Relaxed structures from a DFT study of CCN adsorbed on Al-terminated RuAl(100)

They can include metastable forms and reference structures, such as a clean host or a free molecule. Learned potentials proposed many of the starting structures, and made any amorphous part.

A slab (Al48C2NRu36), relaxed in rev-vdW-DF2 with the first 48 atoms held:
87
Lattice="10.7907 0 0 -4.1503 9.9606 0 0 0 25" pbc="T T F"
Al 0 0 6
Al 4.15 0.83 6
Al 8.3 1.66 6
Al 1.66 2.49 6
Al 5.81 3.32 6
Al -0.83 4.15 6
Al 3.32 4.98 6
Al 7.471 5.81 6
Al 0.83 6.64 6
Al 4.98 7.471 6
Al -1.66 8.3 6
Al 2.49 9.131 6
Ru 2.075 0.415 7.496
Ru 6.225 1.245 7.496
Ru -0.415 2.075 7.496
Ru 3.735 2.905 7.496
Ru 7.886 3.735 7.496
Ru 1.245 4.565 7.496
Ru 5.395 5.395 7.496
Ru -1.245 6.225 7.496
Ru 2.905 7.056 7.496
Ru 7.055 7.886 7.496
Ru 0.415 8.716 7.496
Ru 4.565 9.546 7.496
Al 0 0 8.993
Al 4.15 0.83 8.993
Al 8.3 1.66 8.993
Al 1.66 2.49 8.993
Al 5.81 3.32 8.993
Al -0.83 4.15 8.993
Al 3.32 4.98 8.993
Al 7.471 5.81 8.993
Al 0.83 6.64 8.993
Al 4.98 7.471 8.993
Al -1.66 8.3 8.993
Al 2.49 9.131 8.993
Ru 2.075 0.415 10.489
Ru 6.225 1.245 10.489
Ru -0.415 2.075 10.489
Ru 3.735 2.905 10.489
Ru 7.886 3.735 10.489
Ru 1.245 4.565 10.489
Ru 5.395 5.395 10.489
Ru -1.245 6.225 10.489
Ru 2.905 7.056 10.489
Ru 7.055 7.886 10.489
Ru 0.415 8.716 10.489
Ru 4.565 9.546 10.489
Al 4.151 0.819 11.971
Al 8.301 1.653 11.964
Al 1.66 2.493 11.97
Al 5.808 3.316 11.963
Al -0.821 4.133 11.955
Al 3.314 4.998 11.975
Al 7.444 5.816 11.957
Al 0.848 6.642 11.986
Al 4.987 7.471 11.983
Al -1.659 8.318 11.987
Al 2.483 9.127 11.995
Al 6.642 9.949 11.974
Ru -1.261 6.215 13.418
Ru 2.077 0.402 13.542
Ru 6.227 1.231 13.535
Ru -0.413 2.076 13.519
Ru 3.73 2.929 13.504
Ru 7.881 3.732 13.502
Ru 1.239 4.57 13.549
Ru 5.398 5.391 13.53
Ru 0.416 8.693 13.535
Ru 4.573 9.546 13.524
Ru 2.885 7.083 13.563
Ru 7.084 7.884 13.578
Al 4.141 0.861 14.749
Al -0.003 0.007 14.804
Al 8.306 1.667 14.781
Al 1.665 2.481 14.788
Al 5.811 3.306 14.783
Al -0.85 4.174 14.77
Al 3.316 5.011 14.797
Al 7.502 5.799 14.784
Al 4.975 7.468 14.791
Al 0.772 6.592 14.896
Al -1.648 8.273 14.946
Al 2.59 9.188 14.979
C -0.011 8.072 16.018
C 1.036 8.693 16.595
N 2.116 9.18 16.888

A slab (Al48C2NRu36), relaxed in rev-vdW-DF2 with the first 48 atoms held:
87
Lattice="10.7907 0 0 -4.1503 9.9606 0 0 0 25" pbc="T T F"
Al 0 0 6
Al 4.15 0.83 6
Al 8.3 1.66 6
Al 1.66 2.49 6
Al 5.81 3.32 6
Al -0.83 4.15 6
Al 3.32 4.98 6
Al 7.471 5.81 6
Al 0.83 6.64 6
Al 4.98 7.471 6
Al -1.66 8.3 6
Al 2.49 9.131 6
Ru 2.075 0.415 7.496
Ru 6.225 1.245 7.496
Ru -0.415 2.075 7.496
Ru 3.735 2.905 7.496
Ru 7.886 3.735 7.496
Ru 1.245 4.565 7.496
Ru 5.395 5.395 7.496
Ru -1.245 6.225 7.496
Ru 2.905 7.056 7.496
Ru 7.055 7.886 7.496
Ru 0.415 8.716 7.496
Ru 4.565 9.546 7.496
Al 0 0 8.993
Al 4.15 0.83 8.993
Al 8.3 1.66 8.993
Al 1.66 2.49 8.993
Al 5.81 3.32 8.993
Al -0.83 4.15 8.993
Al 3.32 4.98 8.993
Al 7.471 5.81 8.993
Al 0.83 6.64 8.993
Al 4.98 7.471 8.993
Al -1.66 8.3 8.993
Al 2.49 9.131 8.993
Ru 2.075 0.415 10.489
Ru 6.225 1.245 10.489
Ru -0.415 2.075 10.489
Ru 3.735 2.905 10.489
Ru 7.886 3.735 10.489
Ru 1.245 4.565 10.489
Ru 5.395 5.395 10.489
Ru -1.245 6.225 10.489
Ru 2.905 7.056 10.489
Ru 7.055 7.886 10.489
Ru 0.415 8.716 10.489
Ru 4.565 9.546 10.489
Al 4.138 0.837 12.001
Al 8.269 1.669 11.958
Al 1.693 2.438 11.973
Al 5.798 3.329 12.001
Al -0.891 4.16 11.972
Al 3.391 4.965 11.973
Al 7.481 5.802 12.001
Al 0.789 6.701 11.972
Al 5.014 7.462 11.958
Al -1.647 8.293 12.001
Al 2.469 9.158 11.958
Al -4.13 9.935 11.958
Ru 1.255 4.58 13.296
Ru -0.422 2.065 13.424
Ru 2.908 7.06 13.407
Ru 6.208 1.257 13.534
Ru 7.073 7.874 13.534
Ru 4.564 9.544 13.502
Ru 2.067 0.424 13.578
Ru 7.897 3.731 13.577
Ru 5.379 5.401 13.586
Ru 0.426 8.703 13.585
Ru 3.655 2.955 13.656
Ru -1.168 6.171 13.655
Al 10.775 0.009 14.776
Al 4.14 0.844 14.821
Al 8.315 1.649 14.776
Al 5.792 3.323 14.821
Al 7.487 5.807 14.821
Al 4.961 7.481 14.775
Al -1.651 8.285 14.821
Al 2.507 9.117 14.775
Al 1.524 2.515 14.916
Al -0.756 4.034 14.916
Al 3.259 5.089 14.966
Al 0.953 6.627 14.965
N 0.519 3.48 16.417
C 1.939 5.608 16.45
C 1.22 4.53 16.556

A slab (Al48C2NRu36), relaxed in rev-vdW-DF2 with the first 48 atoms held:
87
Lattice="10.7907 0 0 -4.1503 9.9606 0 0 0 25" pbc="T T F"
Al 0 0 6
Al 4.15 0.83 6
Al 8.3 1.66 6
Al 1.66 2.49 6
Al 5.81 3.32 6
Al -0.83 4.15 6
Al 3.32 4.98 6
Al 7.471 5.81 6
Al 0.83 6.64 6
Al 4.98 7.471 6
Al -1.66 8.3 6
Al 2.49 9.131 6
Ru 2.075 0.415 7.496
Ru 6.225 1.245 7.496
Ru -0.415 2.075 7.496
Ru 3.735 2.905 7.496
Ru 7.886 3.735 7.496
Ru 1.245 4.565 7.496
Ru 5.395 5.395 7.496
Ru -1.245 6.225 7.496
Ru 2.905 7.056 7.496
Ru 7.055 7.886 7.496
Ru 0.415 8.716 7.496
Ru 4.565 9.546 7.496
Al 0 0 8.993
Al 4.15 0.83 8.993
Al 8.3 1.66 8.993
Al 1.66 2.49 8.993
Al 5.81 3.32 8.993
Al -0.83 4.15 8.993
Al 3.32 4.98 8.993
Al 7.471 5.81 8.993
Al 0.83 6.64 8.993
Al 4.98 7.471 8.993
Al -1.66 8.3 8.993
Al 2.49 9.131 8.993
Ru 2.075 0.415 10.489
Ru 6.225 1.245 10.489
Ru -0.415 2.075 10.489
Ru 3.735 2.905 10.489
Ru 7.886 3.735 10.489
Ru 1.245 4.565 10.489
Ru 5.395 5.395 10.489
Ru -1.245 6.225 10.489
Ru 2.905 7.056 10.489
Ru 7.055 7.886 10.489
Ru 0.415 8.716 10.489
Ru 4.565 9.546 10.489
Al 0.005 0.049 11.967
Al 4.129 0.822 11.989
Al 8.294 1.697 11.968
Al 1.661 2.469 11.989
Al 5.81 3.343 11.989
Al -0.823 4.112 11.968
Al 3.34 4.988 11.989
Al 7.462 5.751 11.966
Al 0.868 6.648 11.968
Al 4.937 7.447 11.966
Al -1.608 8.331 11.966
Al 2.454 9.122 11.968
Ru 7.071 7.875 13.315
Ru -1.232 6.217 13.414
Ru 4.548 9.557 13.43
Ru 6.21 1.255 13.53
Ru 3.734 2.906 13.54
Ru 1.258 4.557 13.538
Ru 2.017 0.331 13.645
Ru -0.419 2.05 13.566
Ru 7.89 3.764 13.573
Ru 5.451 5.481 13.645
Ru 2.927 7.069 13.566
Ru 0.39 8.7 13.573
Al 4.127 0.817 14.805
Al 8.289 1.653 14.781
Al 1.657 2.462 14.807
Al 5.813 3.347 14.805
Al -0.821 4.161 14.782
Al 3.345 4.995 14.806
Al 0.824 6.628 14.782
Al 2.493 9.144 14.781
Al 5 7.606 14.918
Al 6.523 9.891 14.919
Al 7.58 5.865 14.967
Al -1.669 8.179 14.967
C -2.691 7.189 16.446
N 5.972 8.609 16.415
C 7.023 7.908 16.549
